Relaxed structures: In0.5Ga0.5P/AlAs0.875P0.125 on GaAs(001)

Each layer is strained to the substrate's lattice, and an alloy is one quasirandom cell.

A superlattice of the two layers (Al24As21Ga12In12P27), relaxed in r2SCAN:
96
Lattice="7.9917 0 0 0 7.9917 0 0 0 33.8863" pbc="T T T"
Ga 4.008 4.012 0.633
Ga 7.97 4.012 0.63
Ga 4.028 7.971 0.639
In 7.96 7.983 0.663
P 1.994 3.997 1.9
P 2.116 0.004 2.005
P 5.986 4.076 1.982
P 5.875 7.9 2.107
In 2.044 2.037 3.491
In 5.955 2.032 3.496
Ga 5.95 5.948 3.452
In 2.032 5.961 3.484
P 7.871 5.99 4.823
P 4.11 5.884 4.947
P 0.005 1.99 4.959
P 3.999 2.109 5.085
Ga 4.039 4.039 6.43
In 7.955 4.033 6.421
In 7.945 7.944 6.428
In 4.034 7.953 6.428
P 2.107 4.106 7.787
P 5.888 4.001 7.906
P 1.995 7.879 7.908
P 5.988 0.005 8.027
In 2.035 2.034 9.258
Ga 5.952 2.039 9.282
Ga 2.039 5.953 9.251
Ga 5.961 5.963 9.266
P 0.005 5.882 10.512
P 7.885 2.116 10.623
P 3.999 5.989 10.632
P 4.1 1.998 10.746
Ga 4.028 4.032 12.004
Ga 7.954 4.039 11.983
Ga 4.034 7.951 12.011
In 7.966 7.958 11.965
P 1.991 4.003 13.245
P 2.094 0 13.341
P 5.994 4.112 13.367
P 5.911 7.876 13.443
In 2.017 2.034 14.824
In 5.978 2.017 14.807
In 2.012 5.965 14.834
Ga 5.976 5.975 14.843
P 7.983 2.008 16.341
P 4.095 5.966 16.297
P 7.89 5.982 16.261
P 4.007 2.02 16.378
Al 7.93 4.01 17.625
Al 4.019 7.973 17.597
Al 7.968 7.975 17.582
Al 4.057 4.01 17.661
As 1.988 4.014 18.991
P 6.004 3.997 19.035
As 1.992 7.971 18.98
As 5.999 7.991 19.027
Al 1.99 1.997 20.388
Al 6.002 2.039 20.397
Al 1.993 5.993 20.419
Al 5.998 5.953 20.396
As 0.003 2.003 21.83
As 3.993 2.004 21.804
As 4.001 5.988 21.816
As 7.986 5.988 21.826
Al 3.999 0.002 23.223
Al 3.992 3.993 23.232
Al 7.989 7.984 23.241
Al 0.004 4.003 23.251
As 5.987 7.983 24.65
As 2.006 4.006 24.66
As 5.986 4.004 24.654
As 2.005 7.982 24.655
Al 5.993 1.995 26.048
Al 1.999 2.001 26.058
Al 2.04 5.99 26.097
Al 5.953 5.996 26.087
As 4.001 1.997 27.46
As 7.986 2.004 27.47
P 4.002 5.994 27.462
As 7.987 5.988 27.472
Al 4.035 4.035 28.832
Al 3.996 7.951 28.832
Al 0 0.001 28.874
Al 7.953 3.996 28.901
As 2.027 3.994 30.241
P 5.966 4.002 30.227
As 2.009 0.002 30.277
As 5.981 7.988 30.265
Al 5.966 2.058 31.615
Al 5.976 5.936 31.619
Al 2.026 2.016 31.689
Al 2.014 5.977 31.665
As 7.964 2.09 33.018
As 7.979 5.907 33.001
As 4.027 2 33.112
As 4.009 5.988 33.077
